Relaxed structures from a DFT study of N on O's site in amorphous In-Ga oxide (In:Ga = 1:2)

They can include metastable forms and reference structures, such as a clean host or a free molecule. Learned potentials proposed many of the starting structures, and made any amorphous part.

A periodic cell (Ga48In24NO107, charge +1), relaxed in r2SCAN:
180
Lattice="13.1128 0 0 0 13.1128 0 0 0 13.1128" pbc="T T T"
O 7.804 11.725 0.013
O 12.466 12.517 0.038
Ga 6.153 8.598 0.106
Ga 1.873 6.891 0.297
O 11.236 7.116 0.302
In 7.015 5.048 0.364
O 2.084 11.005 0.375
O 10.734 4.164 0.508
In 11.733 10.621 0.464
O 8.049 3.181 0.604
In 12.824 3.951 0.579
O 3.28 5.775 0.659
Ga 1.124 12.627 0.66
In 9.309 7.622 0.881
O 2.997 2.72 0.957
O 7.721 8.927 1.028
O 5.878 0.692 1.11
In 11.265 0.959 1.086
N 0.644 8.13 1.129
O 4.683 8.843 1.161
In 4.016 10.999 1.391
O 10.202 9.702 1.548
Ga 4.216 1.457 1.561
O 12.944 2.094 1.597
Ga 9.36 3.78 1.779
In 8.448 10.914 1.82
Ga 12.229 7.068 1.891
O 3.404 12.994 2.029
In 3.87 4.35 2.101
O 8.3 5.328 2.103
O 12.993 5.403 2.113
O 5.528 5.84 2.272
O 10.11 2.265 2.437
O 12.633 10.362 2.439
O 10.805 12.513 2.384
O 5.86 11.265 2.519
O 0.665 12.854 2.502
Ga 4.712 7.598 2.571
O 8.245 12.899 2.563
Ga 6.463 13.063 2.733
O 10.315 7.411 2.797
O 4.756 2.625 2.933
In 1.342 9.128 2.967
O 2.852 10.478 3.089
Ga 11.113 9.269 3.207
O 3.041 7.42 3.325
Ga 0.191 1.571 3.36
O 12.605 8.07 3.54
Ga 12.251 11.898 3.466
O 2.371 4.183 3.57
Ga 0.636 4.747 3.608
Ga 6.884 5.381 3.555
In 9.727 0.755 3.839
O 5.88 8.421 3.768
O 8.116 10.136 3.797
In 2.358 12.446 3.787
O 7.131 3.614 4.048
Ga 6.255 10.203 3.988
O 12.758 3.255 4.065
O 1.815 1.381 4.318
O 5.999 0.572 4.407
O 12.007 0.552 4.389
Ga 9.663 6.645 4.386
O 7.839 6.659 4.522
O 10.826 10.624 4.455
Ga 5.753 2.43 4.58
O 10.021 4.861 4.677
Ga 2.634 2.896 4.913
O 5.46 5.839 5.025
O 0.426 5.851 4.98
Ga 9.101 11.022 5.047
O 0.342 11.524 5.016
Ga 11.322 3.593 5.166
Ga 3.028 7.463 5.201
O 1.569 8.649 5.274
O 8.653 12.772 5.293
O 10.046 2.271 5.401
Ga 6.289 7.482 5.406
O 4.332 3.223 5.559
In 12.726 7.615 5.628
O 10.557 7.791 5.55
O 6.045 10.984 5.634
O 2.914 11.861 5.644
In 8.445 3.519 5.694
O 4.544 8.26 5.968
Ga 6.976 0.136 6.201
O 2.768 5.942 6.229
O 6.844 2.082 6.291
Ga 4.369 5.003 6.264
In 12.636 12.933 6.282
O 1.742 3.456 6.45
In 1.529 10.363 6.452
Ga 4.491 11.525 6.46
Ga 0.909 5.12 6.635
O 12.189 4.16 6.661
O 9.114 10.247 6.756
O 7.268 7.962 6.94
Ga 10.572 9.021 6.998
O 7.647 4.708 7.136
O 12.429 9.084 7.125
O 5.11 13.066 7.216
O 13.098 6.499 7.505
O 10.94 12.839 7.54
O 13.111 1.278 7.637
O 3.483 10.35 7.613
Ga 4.595 8.813 7.71
Ga 7.576 9.595 7.813
O 7.782 12.486 7.773
Ga 1.346 2.479 7.98
O 4.955 4.755 7.957
In 8.481 6.363 7.977
O 0.976 11.521 8.116
In 6.371 3.225 8.162
O 9.808 7.921 8.303
Ga 9.492 11.792 8.315
Ga 11.778 4.285 8.426
O 5.889 9.95 8.415
Ga 4.14 0.647 8.648
O 10.018 4.936 8.637
O 2.757 1.751 8.739
O 8.168 2.272 8.746
O 4.405 7.347 8.703
Ga 0.139 7.865 8.733
O 1.677 8.874 8.672
Ga 11.648 0.96 8.763
O 0.509 3.961 8.848
O 10.835 10.458 8.78
O 11.11 2.634 9.146
O 8.477 10.156 9.349
Ga 2.367 10.685 9.264
O 5.572 1.578 9.383
Ga 9.414 3.348 9.395
In 7.415 0.471 9.541
Ga 5.396 5.816 9.482
In 12.603 11.086 9.538
O 7.173 6.614 9.639
Ga 10.131 8.98 9.799
O 3.646 12.312 9.843
O 9.37 12.823 9.958
O 0.942 6.711 10.148
In 2.894 7.656 10.125
O 11.987 8.5 10.093
O 6.106 4.088 10.188
O 12.095 13.03 10.223
In 5.301 10.601 10.379
O 3.471 9.741 10.488
In 0.882 4.62 10.79
O 1.079 10.748 10.773
O 6.682 12.065 10.795
O 11.663 5.28 10.946
O 4.262 6.227 10.898
Ga 5.552 2.639 11.188
O 9.229 3.505 11.207
O 2.825 3.904 11.318
Ga 7.718 7.249 11.264
O 9.167 8.478 11.338
Ga 10.631 12.777 11.332
O 6.511 9.296 11.543
In 8.293 10.57 11.455
Ga 3.507 12.949 11.616
O 7.044 1.406 11.69
In 12.42 7.156 11.652
O 4.168 1.563 11.799
O 10.475 10.99 11.85
Ga 10.215 4.89 11.989
O 0.527 2.95 12.087
Ga 4 5.018 12.185
O 2.487 8.104 12.178
Ga 1.77 9.781 12.167
Ga 8.611 2.162 12.335
Ga 2.338 2.384 12.347
O 8.799 6.036 12.413
O 1.988 0.481 12.452
O 10.042 0.987 12.506
O 6.432 6.876 12.606
O 4.707 11.841 12.556
Ga 6.398 12.848 12.626
O 0.629 5.73 12.66
O 5.357 3.943 12.829
O 0.135 8.951 13.064

A periodic cell (Ga48In24NO107, charge +1), relaxed in HSE06:
180
Lattice="13.1128 0 0 0 13.1128 0 0 0 13.1128" pbc="T T T"
O 7.782 11.694 0.017
O 12.458 12.513 0.046
Ga 6.162 8.6 0.108
Ga 1.871 6.901 0.286
O 11.243 7.147 0.304
In 7.012 5.053 0.353
O 2.09 11.025 0.362
O 10.722 4.177 0.525
In 11.709 10.638 0.489
O 8.046 3.193 0.575
In 12.803 3.965 0.575
Ga 1.112 12.628 0.646
O 3.265 5.772 0.652
In 9.322 7.617 0.89
O 3.024 2.72 0.955
O 7.736 8.906 1.025
O 5.897 0.693 1.118
In 11.255 0.965 1.085
N 0.645 8.143 1.126
O 4.702 8.853 1.169
In 4.013 11.012 1.395
Ga 4.243 1.467 1.569
O 12.908 2.112 1.599
O 10.2 9.71 1.571
Ga 9.338 3.772 1.77
In 8.429 10.888 1.819
Ga 12.236 7.08 1.891
In 3.858 4.358 2.1
O 8.272 5.31 2.095
O 12.985 5.409 2.106
O 3.451 13.005 2.058
O 5.501 5.848 2.287
O 10.069 2.249 2.42
O 12.633 10.376 2.444
O 10.822 12.532 2.386
O 5.852 11.261 2.529
O 0.678 12.873 2.492
Ga 4.713 7.611 2.581
O 8.248 12.86 2.567
Ga 6.469 13.051 2.735
O 10.328 7.404 2.791
O 4.767 2.65 2.926
In 1.34 9.131 2.956
O 2.814 10.503 3.063
Ga 11.12 9.282 3.215
Ga 0.189 1.59 3.349
O 3.042 7.459 3.336
O 12.608 8.091 3.544
Ga 12.265 11.916 3.458
O 2.357 4.189 3.558
Ga 0.626 4.76 3.6
Ga 6.871 5.385 3.553
In 9.715 0.747 3.822
O 5.875 8.426 3.783
O 8.116 10.142 3.804
In 2.367 12.475 3.771
Ga 6.261 10.203 3.993
O 12.749 3.27 4.058
O 7.124 3.624 4.059
O 1.81 1.401 4.301
O 6.028 0.59 4.401
O 12.003 0.574 4.371
Ga 9.662 6.637 4.373
O 7.842 6.665 4.498
O 10.825 10.632 4.455
Ga 5.749 2.437 4.576
O 10.01 4.857 4.674
Ga 2.622 2.912 4.91
O 5.483 5.834 5.034
O 0.417 5.868 4.967
O 0.33 11.568 5.035
Ga 9.104 11.022 5.054
Ga 11.312 3.598 5.156
Ga 3.027 7.482 5.207
O 1.57 8.676 5.29
O 8.661 12.774 5.287
O 10.035 2.276 5.377
Ga 6.298 7.477 5.407
O 4.321 3.231 5.542
O 10.568 7.767 5.536
In 12.742 7.635 5.634
O 6.045 10.985 5.627
O 2.942 11.869 5.608
In 8.439 3.516 5.682
O 4.552 8.24 5.981
Ga 6.992 0.153 6.207
O 2.774 5.937 6.197
O 6.842 2.09 6.296
Ga 4.374 5.006 6.255
In 12.579 12.971 6.255
O 1.725 3.462 6.449
In 1.561 10.421 6.412
Ga 4.504 11.528 6.454
O 12.182 4.164 6.649
Ga 0.911 5.13 6.608
O 9.13 10.237 6.762
O 7.286 7.939 6.938
Ga 10.55 8.977 6.977
O 12.389 9.057 7.149
O 7.695 4.679 7.16
O 5.116 13.059 7.22
O 0.022 6.503 7.489
O 13.107 1.257 7.642
O 3.492 10.341 7.586
O 10.949 12.812 7.562
Ga 4.594 8.802 7.717
Ga 7.596 9.558 7.823
O 7.802 12.509 7.772
O 4.985 4.76 7.936
Ga 1.336 2.473 7.975
In 8.479 6.343 8.002
O 1.017 11.488 8.121
In 6.375 3.221 8.167
O 9.76 7.936 8.305
Ga 9.488 11.77 8.349
Ga 11.775 4.249 8.41
O 5.905 9.919 8.409
Ga 4.143 0.636 8.653
O 2.763 1.74 8.685
O 10.039 4.937 8.665
O 4.397 7.335 8.704
Ga 0.146 7.844 8.743
O 1.686 8.842 8.698
Ga 11.646 0.945 8.772
O 8.151 2.276 8.781
O 0.484 3.924 8.871
O 10.851 10.472 8.866
O 11.086 2.614 9.113
O 8.481 10.184 9.339
Ga 2.377 10.637 9.256
O 5.577 1.569 9.379
Ga 9.411 3.349 9.396
In 7.412 0.463 9.54
Ga 5.386 5.81 9.479
In 12.635 11.126 9.517
O 7.172 6.6 9.651
Ga 10.155 8.97 9.802
O 3.656 12.313 9.852
O 9.368 12.832 9.968
In 2.895 7.649 10.132
O 11.975 8.422 10.092
O 6.081 4.078 10.175
O 0.95 6.681 10.155
O 12.089 13.032 10.238
O 3.516 9.721 10.441
In 5.323 10.593 10.358
In 0.879 4.609 10.796
O 1.082 10.716 10.761
O 6.683 12.058 10.794
O 4.256 6.22 10.896
O 11.663 5.252 10.992
Ga 5.552 2.629 11.179
O 9.234 3.496 11.206
O 2.814 3.906 11.325
Ga 7.718 7.256 11.266
O 9.157 8.487 11.316
Ga 10.621 12.77 11.34
O 6.519 9.3 11.548
In 8.293 10.566 11.453
Ga 3.513 12.952 11.616
O 7.039 1.395 11.693
In 12.411 7.12 11.653
O 4.161 1.57 11.785
O 10.444 11.007 11.9
Ga 10.199 4.879 12.001
O 0.537 2.965 12.113
Ga 3.996 5.014 12.183
O 2.469 8.125 12.17
Ga 1.72 9.782 12.192
Ga 8.605 2.154 12.325
Ga 2.345 2.388 12.358
O 8.804 6.048 12.419
O 1.998 0.487 12.461
O 10.041 0.989 12.51
O 6.442 6.88 12.607
O 4.706 11.86 12.573
Ga 6.398 12.837 12.632
O 0.627 5.738 12.665
O 5.366 3.958 12.814
O 0.132 8.962 13.102

A periodic cell (Ga48In24NO107, net moment 1 μB), relaxed in r2SCAN:
180
Lattice="13.1128 0 0 0 13.1128 0 0 0 13.1128" pbc="T T T"
O 7.737 11.741 0.039
O 12.42 12.557 0.03
Ga 6.15 8.577 0.08
Ga 2.053 6.935 0.253
In 7.016 5.058 0.4
In 11.67 10.633 0.38
O 1.993 11.024 0.371
O 10.742 4.118 0.512
O 11.322 7.166 0.515
O 8.063 3.205 0.623
In 12.837 3.936 0.583
O 3.413 5.771 0.598
Ga 1.077 12.66 0.655
O 3.009 2.753 0.927
In 9.321 7.608 0.988
O 7.704 8.918 1.006
O 5.854 0.712 1.099
In 11.238 0.964 1.098
O 4.677 8.797 1.142
In 3.969 10.974 1.336
O 10.147 9.761 1.488
Ga 4.193 1.47 1.56
O 12.945 2.068 1.617
N 1.11 7.829 1.573
Ga 9.383 3.786 1.81
In 8.382 10.905 1.826
Ga 12.514 7.046 1.905
O 3.389 12.995 2.005
In 3.849 4.383 2.123
O 8.333 5.336 2.126
O 12.872 5.266 2.184
O 5.588 5.802 2.235
O 12.595 10.312 2.403
O 10.803 12.529 2.422
O 10.107 2.259 2.47
O 5.831 11.252 2.485
O 0.652 12.82 2.509
Ga 4.754 7.573 2.569
O 8.225 12.902 2.564
Ga 6.439 13.054 2.713
O 4.732 2.64 2.929
O 9.972 7.636 2.985
In 1.271 9.235 3.116
Ga 10.996 9.256 3.147
O 2.893 10.463 3.084
Ga 0.173 1.503 3.384
O 3.17 7.221 3.376
Ga 12.228 11.841 3.485
O 2.357 4.123 3.579
Ga 0.621 4.665 3.636
Ga 6.879 5.337 3.558
O 12.432 8.029 3.55
O 5.911 8.403 3.766
O 8.074 10.154 3.808
In 2.367 12.421 3.769
In 9.735 0.726 3.86
O 7.122 3.569 4.023
Ga 6.217 10.203 3.976
O 12.77 3.176 4.127
O 1.813 1.332 4.336
O 5.957 0.562 4.383
O 10.784 10.583 4.446
O 12.039 0.476 4.45
Ga 9.599 6.614 4.45
Ga 5.73 2.41 4.57
O 10.011 4.809 4.609
O 7.785 6.543 4.62
Ga 2.616 2.848 4.936
O 0.478 5.845 4.957
O 5.404 5.796 5.003
O 0.348 11.394 4.967
Ga 9.075 11.021 5.054
Ga 11.308 3.559 5.167
Ga 3.054 7.401 5.199
O 1.561 8.577 5.229
O 8.621 12.768 5.286
O 10.045 2.236 5.426
Ga 6.254 7.438 5.407
O 4.313 3.179 5.577
In 12.646 7.538 5.615
O 5.999 11.047 5.582
O 2.85 11.828 5.643
In 8.435 3.48 5.665
O 10.482 7.558 5.787
O 4.543 8.251 5.97
Ga 6.945 0.116 6.192
O 6.828 2.072 6.275
Ga 4.35 4.964 6.264
O 2.765 5.922 6.283
In 12.774 12.836 6.33
Ga 4.452 11.552 6.413
O 1.729 3.438 6.466
In 1.513 10.245 6.482
O 12.172 4.21 6.63
Ga 0.945 5.127 6.629
O 9.131 10.268 6.771
O 7.237 7.897 6.935
Ga 10.556 9.024 6.99
O 12.392 9.077 7.04
O 7.708 4.668 7.141
O 5.075 13.085 7.185
O 0.001 6.49 7.498
O 10.973 12.785 7.491
O 13.053 1.316 7.613
O 3.542 10.347 7.585
Ga 4.68 8.814 7.714
O 7.787 12.551 7.764
O 4.982 4.766 7.939
In 8.499 6.359 7.935
Ga 7.741 9.427 7.93
Ga 1.302 2.477 8.007
O 0.957 11.622 7.967
In 6.371 3.231 8.144
O 9.513 8.15 8.324
Ga 9.494 11.811 8.312
Ga 11.789 4.314 8.392
O 6.021 9.882 8.409
Ga 4.138 0.671 8.632
O 1.611 8.964 8.559
Ga 11.541 0.98 8.7
O 2.723 1.734 8.741
O 10.063 5.038 8.695
O 4.404 7.322 8.661
Ga 0.149 7.843 8.737
O 8.164 2.338 8.757
O 10.913 10.497 8.841
O 0.496 3.984 8.869
O 11.073 2.682 9.082
Ga 2.464 10.713 9.211
O 5.577 1.589 9.362
Ga 9.405 3.427 9.389
O 8.524 10.341 9.399
In 7.446 0.512 9.53
Ga 5.415 5.841 9.47
In 12.684 11.242 9.489
O 7.214 6.614 9.641
Ga 10.179 9.061 9.842
O 3.67 12.321 9.811
O 9.479 13.048 9.832
O 11.894 8.287 9.971
O 1.009 6.759 10.135
In 2.929 7.694 10.119
O 12.119 0.024 10.204
O 6.089 4.105 10.165
O 3.609 9.687 10.282
In 5.38 10.623 10.316
O 1.22 10.892 10.656
In 0.874 4.699 10.815
O 6.7 12.118 10.799
O 4.289 6.264 10.902
O 11.727 5.348 11.064
Ga 5.566 2.641 11.171
O 9.23 3.568 11.206
O 2.829 3.925 11.282
Ga 7.791 7.228 11.271
O 9.186 8.512 11.337
Ga 10.632 12.863 11.288
O 6.513 9.312 11.538
In 8.283 10.57 11.521
Ga 3.474 12.944 11.591
O 7.054 1.44 11.682
In 12.44 7.273 11.747
O 4.159 1.56 11.755
O 10.374 11.106 11.812
Ga 10.25 4.907 12.022
O 0.544 2.993 12.081
Ga 4.064 4.983 12.13
O 2.392 8.252 12.136
Ga 1.469 9.845 12.175
Ga 8.611 2.213 12.33
Ga 2.354 2.403 12.316
O 1.973 0.503 12.445
O 10.034 1.038 12.501
O 8.871 6.085 12.468
O 12.882 9.233 12.546
O 4.675 11.845 12.533
O 6.468 6.858 12.574
Ga 6.365 12.874 12.617
O 0.697 5.818 12.71
O 5.412 3.909 12.778

A periodic cell (Ga48In24NO107, net moment 1 μB), relaxed in HSE06:
180
Lattice="13.1128 0 0 0 13.1128 0 0 0 13.1128" pbc="T T T"
O 7.714 11.711 0.033
Ga 6.168 8.586 0.086
O 12.418 12.549 0.052
Ga 2.057 6.936 0.243
In 7.007 5.066 0.405
In 11.673 10.628 0.382
O 1.997 11.031 0.36
O 10.732 4.138 0.532
O 11.335 7.191 0.515
O 8.056 3.22 0.595
In 12.813 3.934 0.587
O 3.401 5.757 0.594
Ga 1.073 12.655 0.654
O 3.035 2.75 0.925
In 9.343 7.624 0.98
O 7.728 8.914 0.999
O 5.861 0.707 1.104
In 11.228 0.956 1.101
O 4.703 8.809 1.153
In 3.965 10.989 1.342
O 10.16 9.77 1.498
Ga 4.209 1.472 1.571
O 12.909 2.074 1.628
N 1.122 7.827 1.576
Ga 9.36 3.773 1.8
In 8.392 10.899 1.814
Ga 12.52 7.047 1.903
O 3.409 13.002 2.025
In 3.843 4.38 2.119
O 8.304 5.309 2.13
O 12.894 5.271 2.167
O 5.569 5.806 2.245
O 12.604 10.319 2.41
O 10.813 12.544 2.439
O 10.069 2.241 2.452
O 5.813 11.257 2.498
O 0.66 12.83 2.511
Ga 4.762 7.585 2.58
O 8.228 12.877 2.56
Ga 6.446 13.044 2.714
O 4.739 2.654 2.927
O 9.989 7.625 2.967
In 1.275 9.234 3.109
Ga 11.006 9.255 3.148
O 2.861 10.484 3.062
Ga 0.165 1.51 3.386
O 3.177 7.259 3.385
O 12.443 8.035 3.544
Ga 12.236 11.847 3.486
O 2.353 4.129 3.572
Ga 0.618 4.67 3.63
Ga 6.866 5.34 3.562
O 5.912 8.412 3.783
O 8.078 10.169 3.798
In 2.369 12.439 3.762
In 9.728 0.723 3.851
O 7.109 3.579 4.045
Ga 6.227 10.209 3.975
O 12.76 3.189 4.12
O 1.811 1.348 4.326
O 5.986 0.576 4.379
Ga 9.597 6.605 4.429
O 10.784 10.579 4.439
O 12.044 0.485 4.455
Ga 5.725 2.413 4.572
O 10.002 4.807 4.609
O 7.787 6.551 4.604
Ga 2.606 2.861 4.935
O 0.465 5.852 4.944
O 5.419 5.802 5.008
O 0.335 11.415 4.992
Ga 9.081 11.02 5.051
Ga 11.301 3.565 5.163
Ga 3.059 7.417 5.203
O 1.565 8.599 5.232
O 8.63 12.765 5.277
O 10.033 2.244 5.403
Ga 6.263 7.44 5.414
O 4.304 3.187 5.566
In 12.663 7.556 5.613
O 6 11.047 5.576
O 2.867 11.821 5.615
In 8.431 3.481 5.659
O 10.501 7.548 5.746
O 4.551 8.239 5.986
Ga 6.959 0.126 6.193
O 6.829 2.077 6.285
Ga 4.356 4.968 6.255
O 2.771 5.918 6.255
In 12.745 12.847 6.328
Ga 4.459 11.553 6.406
O 1.714 3.447 6.465
In 1.529 10.277 6.464
O 12.166 4.213 6.626
Ga 0.945 5.138 6.606
O 9.14 10.252 6.764
O 7.256 7.885 6.939
Ga 10.535 8.98 6.955
O 12.359 9.066 7.047
O 7.755 4.644 7.166
O 5.077 13.078 7.186
O 0.036 6.503 7.476
O 10.983 12.767 7.519
O 13.062 1.298 7.625
O 3.538 10.349 7.571
Ga 4.662 8.812 7.725
O 7.803 12.558 7.76
O 5.019 4.777 7.916
Ga 7.736 9.427 7.917
Ga 1.297 2.481 8.007
In 8.493 6.346 7.965
O 0.968 11.607 7.972
In 6.377 3.228 8.15
O 9.523 8.131 8.313
Ga 9.497 11.796 8.341
Ga 11.781 4.284 8.384
O 6.016 9.866 8.406
Ga 4.139 0.663 8.633
O 1.612 8.959 8.568
Ga 11.554 0.97 8.711
O 2.734 1.737 8.693
O 10.074 5.029 8.715
O 4.394 7.319 8.67
Ga 0.159 7.832 8.738
O 8.146 2.337 8.801
O 0.47 3.959 8.896
O 10.918 10.511 8.921
O 11.051 2.663 9.057
Ga 2.46 10.701 9.205
O 5.58 1.578 9.355
Ga 9.402 3.424 9.395
O 8.515 10.332 9.379
In 7.434 0.498 9.524
Ga 5.407 5.835 9.469
In 12.697 11.262 9.487
O 7.214 6.597 9.656
Ga 10.197 9.03 9.827
O 3.661 12.324 9.815
O 9.453 13.027 9.853
O 11.894 8.237 9.966
O 1.024 6.744 10.13
In 2.928 7.692 10.124
O 12.101 0.02 10.219
O 6.059 4.093 10.151
O 3.623 9.68 10.257
In 5.388 10.607 10.308
O 1.222 10.884 10.649
In 0.865 4.699 10.826
O 6.687 12.108 10.792
O 4.284 6.259 10.9
O 11.729 5.346 11.103
Ga 5.566 2.631 11.166
O 9.242 3.566 11.211
O 2.812 3.93 11.292
Ga 7.793 7.231 11.277
O 9.18 8.518 11.311
Ga 10.61 12.859 11.298
O 6.52 9.317 11.542
In 8.285 10.571 11.501
Ga 3.473 12.95 11.59
O 7.047 1.428 11.686
O 4.146 1.569 11.735
In 12.446 7.269 11.75
O 10.342 11.128 11.866
Ga 10.242 4.91 12.035
O 0.549 3.01 12.108
Ga 4.059 4.978 12.126
O 2.385 8.261 12.132
Ga 1.46 9.851 12.173
Ga 8.603 2.21 12.32
Ga 2.356 2.408 12.327
O 1.979 0.508 12.459
O 10.032 1.046 12.507
O 8.879 6.102 12.479
O 12.872 9.246 12.526
O 4.667 11.862 12.546
O 6.481 6.866 12.583
Ga 6.362 12.861 12.62
O 0.696 5.836 12.705
O 5.422 3.923 12.762

A periodic cell (Ga48In24NO107, charge -1), relaxed in r2SCAN:
180
Lattice="13.1128 0 0 0 13.1128 0 0 0 13.1128" pbc="T T T"
Ga 6.162 8.596 0.087
O 7.688 11.729 0.065
O 12.423 12.569 0.051
Ga 2.037 6.978 0.299
In 7.016 5.072 0.404
In 11.702 10.624 0.4
O 1.966 11.009 0.413
O 10.726 4.109 0.517
O 11.325 7.18 0.491
O 8.049 3.212 0.644
In 12.828 3.949 0.564
O 3.407 5.782 0.6
Ga 1.083 12.66 0.674
O 3.007 2.749 0.922
In 9.346 7.641 0.979
O 7.72 8.941 0.998
O 5.829 0.71 1.106
In 11.238 0.967 1.12
O 4.69 8.806 1.153
N 1.018 7.995 1.381
In 3.956 10.975 1.351
O 10.161 9.764 1.491
Ga 4.17 1.462 1.575
O 12.94 2.082 1.624
Ga 9.38 3.792 1.825
Ga 12.605 7.082 1.846
In 8.424 10.934 1.832
O 3.347 12.993 2.001
In 3.845 4.384 2.108
O 8.323 5.335 2.14
O 12.829 5.268 2.167
O 5.583 5.808 2.243
O 12.597 10.319 2.421
O 10.788 12.53 2.443
O 10.103 2.266 2.489
O 5.814 11.262 2.497
O 0.633 12.829 2.525
Ga 4.772 7.584 2.584
O 8.22 12.93 2.562
Ga 6.434 13.054 2.716
O 4.718 2.641 2.933
O 9.926 7.674 2.995
In 1.379 9.101 3.037
Ga 11.033 9.248 3.143
O 2.909 10.462 3.118
Ga 0.167 1.507 3.39
O 3.192 7.284 3.412
O 12.422 8.002 3.545
Ga 12.226 11.831 3.499
O 2.351 4.137 3.566
Ga 0.608 4.678 3.6
Ga 6.874 5.333 3.564
O 5.943 8.405 3.775
O 8.081 10.186 3.809
In 2.336 12.403 3.781
In 9.735 0.732 3.875
O 7.112 3.563 4.027
Ga 6.226 10.211 3.976
O 12.776 3.182 4.131
O 1.817 1.34 4.321
O 5.95 0.562 4.384
Ga 9.603 6.598 4.422
O 12.028 0.484 4.464
O 10.79 10.569 4.459
Ga 5.722 2.404 4.573
O 10.009 4.79 4.577
O 7.791 6.518 4.638
Ga 2.609 2.858 4.92
O 0.476 5.83 4.944
O 5.409 5.798 5.01
O 0.335 11.424 5.005
Ga 9.091 11.025 5.067
Ga 11.309 3.559 5.162
Ga 3.075 7.424 5.237
O 1.571 8.582 5.249
O 8.619 12.767 5.293
O 10.045 2.238 5.443
Ga 6.267 7.437 5.419
O 4.307 3.178 5.573
In 12.669 7.547 5.592
O 6.001 11.058 5.58
In 8.434 3.482 5.662
O 2.833 11.871 5.667
O 10.481 7.487 5.799
O 4.575 8.256 5.995
Ga 6.948 0.104 6.211
O 6.83 2.066 6.278
Ga 4.354 4.96 6.266
O 2.771 5.915 6.277
Ga 4.444 11.549 6.398
In 12.745 12.839 6.359
O 1.726 3.428 6.464
In 1.484 10.259 6.49
O 12.166 4.202 6.634
Ga 0.946 5.117 6.607
O 9.166 10.271 6.786
O 7.27 7.895 6.931
Ga 10.541 8.971 6.942
O 12.362 9.081 7.024
O 7.715 4.665 7.146
O 5.091 13.072 7.184
O 0.028 6.493 7.463
O 10.96 12.779 7.518
O 13.041 1.307 7.647
O 3.536 10.332 7.551
Ga 4.683 8.818 7.752
O 7.809 12.553 7.782
O 4.983 4.741 7.939
In 8.514 6.357 7.933
Ga 7.77 9.424 7.939
Ga 1.302 2.465 8.008
O 0.966 11.602 8.025
In 6.381 3.222 8.144
O 9.495 8.174 8.322
Ga 11.792 4.288 8.399
O 6.048 9.881 8.4
Ga 9.521 11.797 8.367
Ga 4.154 0.663 8.629
O 4.406 7.28 8.632
O 1.586 8.962 8.588
Ga 11.531 0.957 8.747
O 2.728 1.714 8.726
O 10.072 5.032 8.698
Ga 0.15 7.805 8.735
O 8.175 2.341 8.759
O 0.497 3.967 8.874
O 10.973 10.533 9.005
O 11.072 2.672 9.107
Ga 2.493 10.697 9.203
O 5.588 1.585 9.361
Ga 9.409 3.43 9.407
O 8.539 10.366 9.404
In 7.463 0.519 9.541
Ga 5.425 5.826 9.467
O 7.224 6.611 9.642
In 12.767 11.234 9.642
Ga 10.218 9.037 9.848
O 3.716 12.311 9.803
O 11.836 8.105 9.906
O 9.507 13.087 9.851
O 1.024 6.725 10.115
In 2.934 7.671 10.106
O 6.101 4.096 10.164
O 3.702 9.629 10.152
O 12.134 0.033 10.259
In 5.414 10.636 10.306
O 1.374 10.941 10.722
In 0.878 4.688 10.82
O 6.718 12.129 10.812
O 4.304 6.254 10.896
O 11.738 5.316 11.09
Ga 5.559 2.643 11.178
O 9.21 3.584 11.218
O 2.84 3.912 11.279
Ga 7.787 7.245 11.274
O 9.194 8.521 11.332
Ga 10.632 12.881 11.33
O 6.532 9.309 11.533
In 8.296 10.574 11.543
Ga 3.457 12.92 11.579
O 7.049 1.447 11.695
O 4.157 1.542 11.745
In 12.462 7.275 11.754
O 10.314 11.173 11.923
Ga 10.246 4.92 12.034
O 0.549 2.977 12.081
Ga 4.05 4.994 12.139
O 2.404 8.248 12.086
O 12.748 9.395 12.202
Ga 1.437 9.8 12.243
Ga 8.601 2.228 12.348
Ga 2.357 2.392 12.312
O 1.973 0.494 12.448
O 10.034 1.072 12.526
O 8.863 6.095 12.472
O 4.661 11.831 12.531
O 6.466 6.873 12.582
Ga 6.345 12.875 12.626
O 0.717 5.805 12.697
O 5.409 3.919 12.778
